Relaxed structures: P21/m MoTe2(001) on I41/amd YPO4(100)

2 cells of MoTe2(001) on 1 of YPO4(100), with [100] along [001]; the film is strained by −1.9% and −4.9% in the plane and +5.2% along its normal. The learned potential PET-MAD placed the film on the substrate, for up to three pairs of terminations. DFT then relaxed up to 6 Å on each side of the interface, with the rest of the substrate held and the rest of the film rigid, and the same atoms of each slab alone.

The interface (8 Mo, 48 O, 12 P, 16 Te and 12 Y atoms), relaxed in r2SCAN+rVV10:
96
Lattice="6.0219 0 0 0 6.8611 0 0 0 48" pbc="T T F"
O 5.505 0 7.359
O 5.03 3.429 7.36
P 4.497 0 8.481
O 3.492 1.186 8.47
O 1.023 2.244 8.47
P 0.017 3.431 8.48
O 1.021 4.618 8.466
O 3.493 5.674 8.468
Y 1.41 0 8.601
Y 3.103 3.431 8.603
O 5.149 3.432 9.769
O 5.389 6.86 9.769
O 2.481 3.433 10.787
O 2.033 6.859 10.787
P 3.001 0 11.987
Y 6.004 0.001 11.983
O 3.956 1.206 11.988
O 0.559 2.226 11.989
P 1.514 3.431 11.988
Y 4.534 3.432 11.983
O 0.558 4.636 11.991
O 3.958 5.656 11.99
O 2.054 0 13.197
O 2.462 3.431 13.197
O 5.473 0 14.221
O 5.065 3.431 14.221
Y 1.505 0 15.425
P 4.516 0 15.425
O 3.56 1.204 15.425
O 0.956 2.227 15.425
P 0 3.431 15.425
Y 3.011 3.431 15.425
O 0.956 4.634 15.425
O 3.56 5.658 15.425
O 5.473 0 16.628
O 5.065 3.431 16.628
O 2.054 0 17.652
O 2.462 3.431 17.652
Y 0 0 18.855
P 3.011 0 18.855
O 3.967 1.204 18.855
O 0.549 2.227 18.855
P 1.505 3.431 18.855
Y 4.516 3.431 18.855
O 0.549 4.634 18.855
O 3.967 5.658 18.855
O 2.054 0 20.059
O 2.462 3.431 20.059
O 5.473 0 21.082
O 5.065 3.431 21.082
Y 1.52 0.001 22.29
P 4.526 0.001 22.294
O 3.568 1.207 22.295
O 0.951 2.225 22.292
Y 2.998 3.431 22.291
P 6.015 3.431 22.291
O 0.951 4.637 22.291
O 3.568 5.655 22.295
O 5.495 0.001 23.497
O 5.049 3.432 23.496
O 2.127 0.002 24.503
O 2.39 3.433 24.505
Y 0.084 0.003 25.699
Y 4.44 3.434 25.692
P 3.034 0.003 25.771
O 4.032 1.194 25.785
O 0.491 2.243 25.796
P 1.49 3.434 25.778
O 0.491 4.624 25.795
O 4.032 5.673 25.786
O 2.042 0.004 26.913
O 2.489 3.434 26.915
Te 5.077 0.006 29.18
Te 5.066 3.437 29.183
Te 2.074 1.72 29.752
Te 2.075 5.153 29.753
Mo 4.461 1.722 31.162
Mo 4.46 5.152 31.162
Mo 0.615 0.008 31.38
Mo 0.617 3.435 31.376
Te 2.992 0.007 32.792
Te 2.99 3.436 32.792
Te 0.011 1.723 33.365
Te 0.01 5.151 33.364
Te 2.905 1.726 36.541
Te 2.905 5.156 36.541
Te 5.892 0.011 37.061
Te 5.892 3.442 37.061
Mo 3.531 0.009 38.537
Mo 3.531 3.44 38.537
Mo 1.324 1.723 38.723
Mo 1.324 5.153 38.723
Te 4.98 1.721 40.206
Te 4.98 5.152 40.206
Te 1.948 0.008 40.713
Te 1.948 3.438 40.713

The slab of I41/amd YPO4(100) alone (48 O, 12 P and 12 Y atoms), relaxed in r2SCAN+rVV10:
72
Lattice="6.0219 0 0 0 6.8611 0 0 0 33.6" pbc="T T F"
O 5.505 0 7.02
O 5.03 3.429 7.02
P 4.497 0 8.142
O 3.492 1.186 8.131
O 1.023 2.244 8.13
P 0.017 3.431 8.141
O 1.021 4.618 8.127
O 3.493 5.674 8.128
Y 1.41 0 8.262
Y 3.103 3.431 8.264
O 5.149 3.432 9.43
O 5.389 6.86 9.43
O 2.481 3.433 10.447
O 2.033 6.859 10.447
P 3.001 0 11.648
Y 6.004 0.001 11.644
O 3.956 1.206 11.649
O 0.559 2.226 11.649
P 1.514 3.431 11.649
Y 4.534 3.432 11.643
O 0.558 4.636 11.652
O 3.958 5.656 11.651
O 2.054 0 12.858
O 2.462 3.431 12.858
O 5.473 0 13.882
O 5.065 3.431 13.882
Y 1.505 0 15.085
P 4.516 0 15.085
O 3.56 1.204 15.085
O 0.956 2.227 15.085
P 0 3.431 15.085
Y 3.011 3.431 15.085
O 0.956 4.634 15.085
O 3.56 5.658 15.085
O 5.473 0 16.289
O 5.065 3.431 16.289
O 2.054 0 17.312
O 2.462 3.431 17.312
Y 0 0 18.516
P 3.011 0 18.516
O 3.967 1.204 18.516
O 0.549 2.227 18.516
P 1.505 3.431 18.516
Y 4.516 3.431 18.516
O 0.549 4.634 18.516
O 3.967 5.658 18.516
O 2.054 0 19.719
O 2.462 3.431 19.719
O 5.473 0 20.743
O 5.065 3.431 20.743
Y 1.524 0 21.953
P 4.526 0 21.952
O 3.569 1.206 21.954
O 0.948 2.224 21.953
Y 2.993 3.43 21.953
P 6.013 3.43 21.952
O 0.948 4.637 21.953
O 3.569 5.654 21.953
O 5.044 3.431 23.155
O 5.495 6.86 23.155
O 2.376 3.43 24.169
O 2.141 6.859 24.169
Y 4.424 3.429 25.341
Y 0.093 6.86 25.342
O 4.037 1.186 25.474
O 0.481 2.242 25.473
P 1.487 3.429 25.458
O 0.481 4.616 25.475
O 4.037 5.673 25.475
P 3.03 6.86 25.458
O 2.498 3.429 26.579
O 2.019 6.86 26.579

The strained slab of P21/m MoTe2(001) alone (8 Mo and 16 Te atoms), relaxed in r2SCAN+rVV10:
24
Lattice="6.0219 0 0 0 6.8611 0 0 0 25.6" pbc="T T F"
Te 5.365 0 7.022
Te 5.364 3.431 7.022
Te 2.393 1.716 7.576
Te 2.392 5.146 7.576
Mo 4.766 1.715 9.006
Mo 4.767 5.146 9.006
Mo 0.921 0.001 9.213
Mo 0.921 3.431 9.213
Te 3.297 0.001 10.636
Te 3.297 3.431 10.635
Te 0.315 1.716 11.198
Te 0.315 5.146 11.198
Te 2.726 1.718 14.373
Te 2.726 5.149 14.373
Te 5.713 0.004 14.893
Te 5.713 3.435 14.893
Mo 3.352 0.002 16.369
Mo 3.352 3.433 16.369
Mo 1.144 1.716 16.554
Mo 1.144 5.146 16.554
Te 4.801 1.714 18.037
Te 4.801 5.144 18.037
Te 1.769 0.001 18.545
Te 1.769 3.431 18.545

The interface (8 Mo, 48 O, 12 P, 16 Te and 12 Y atoms), relaxed in r2SCAN+rVV10:
96
Lattice="6.0219 0 0 0 6.8611 0 0 0 48" pbc="T T F"
O 5.505 0 7.354
O 5.03 3.429 7.354
P 4.497 0 8.476
O 3.492 1.186 8.465
O 1.023 2.244 8.465
P 0.017 3.431 8.475
O 1.021 4.618 8.461
O 3.493 5.674 8.463
Y 1.41 0 8.596
Y 3.103 3.431 8.598
O 5.149 3.432 9.764
O 5.389 6.86 9.764
O 2.481 3.433 10.781
O 2.033 6.859 10.782
P 3.001 0 11.982
Y 6.004 0.001 11.978
O 3.956 1.206 11.983
O 0.559 2.226 11.984
P 1.514 3.431 11.983
Y 4.534 3.432 11.977
O 0.558 4.636 11.986
O 3.958 5.656 11.985
O 2.054 0 13.192
O 2.462 3.431 13.192
O 5.473 0 14.216
O 5.065 3.431 14.216
Y 1.505 0 15.419
P 4.516 0 15.419
O 3.56 1.204 15.419
O 0.956 2.227 15.419
P 0 3.431 15.419
Y 3.011 3.431 15.419
O 0.956 4.634 15.419
O 3.56 5.658 15.419
O 5.473 0 16.623
O 5.065 3.431 16.623
O 2.054 0 17.646
O 2.462 3.431 17.646
Y 0 0 18.85
P 3.011 0 18.85
O 3.967 1.204 18.85
O 0.549 2.227 18.85
P 1.505 3.431 18.85
Y 4.516 3.431 18.85
O 0.549 4.634 18.85
O 3.967 5.658 18.85
O 2.054 0 20.053
O 2.462 3.431 20.053
O 5.473 0 21.077
O 5.065 3.431 21.077
Y 1.519 0 22.286
P 4.524 0 22.287
O 3.567 1.206 22.286
O 0.948 2.224 22.288
Y 2.997 3.431 22.283
P 6.013 3.431 22.288
O 0.948 4.637 22.288
O 3.567 5.655 22.286
O 5.491 0 23.49
O 5.045 3.431 23.491
O 2.13 0 24.502
O 2.393 3.431 24.496
Y 0.079 0 25.687
Y 4.435 3.431 25.692
P 3.031 0 25.774
O 4.029 1.191 25.792
O 0.487 2.24 25.777
P 1.485 3.431 25.763
O 0.487 4.622 25.777
O 4.029 5.671 25.792
O 2.032 0 26.911
O 2.476 3.431 26.905
Te 5.519 0 29.175
Te 5.509 3.431 29.169
Te 2.491 1.716 29.742
Te 2.491 5.145 29.742
Mo 0.106 1.717 31.152
Mo 0.106 5.144 31.152
Mo 3.948 0 31.364
Mo 3.95 3.431 31.368
Te 1.577 0 32.782
Te 1.575 3.431 32.783
Te 4.551 1.714 33.353
Te 4.551 5.147 33.353
Te 1.294 1.718 36.526
Te 1.294 5.149 36.526
Te 4.32 3.43 37.053
Te 4.32 6.86 37.053
Mo 0.666 0.001 38.52
Mo 0.666 3.432 38.52
Mo 2.872 1.715 38.713
Mo 2.872 5.145 38.713
Te 5.237 1.714 40.191
Te 5.237 5.145 40.191
Te 2.245 0 40.703
Te 2.245 3.431 40.703

The strained slab of P21/m MoTe2(001) alone (8 Mo and 16 Te atoms), relaxed in r2SCAN+rVV10:
24
Lattice="6.0219 0 0 0 6.8611 0 0 0 25.6" pbc="T T F"
Te 5.552 0 7.031
Te 5.552 3.43 7.031
Te 2.499 1.715 7.583
Te 2.499 5.146 7.583
Mo 0.125 1.715 9.019
Mo 0.125 5.146 9.019
Mo 3.969 0.001 9.218
Mo 3.969 3.432 9.218
Te 1.595 0.001 10.648
Te 1.595 3.431 10.648
Te 4.558 1.716 11.208
Te 4.558 5.147 11.208
Te 1.019 1.726 14.363
Te 1.019 5.156 14.363
Te 4.045 0.006 14.89
Te 4.045 3.437 14.89
Mo 0.39 0.008 16.357
Mo 0.39 3.439 16.357
Mo 2.597 1.722 16.55
Mo 2.597 5.152 16.55
Te 4.962 1.722 18.028
Te 4.962 5.152 18.028
Te 1.97 0.008 18.54
Te 1.97 3.438 18.54
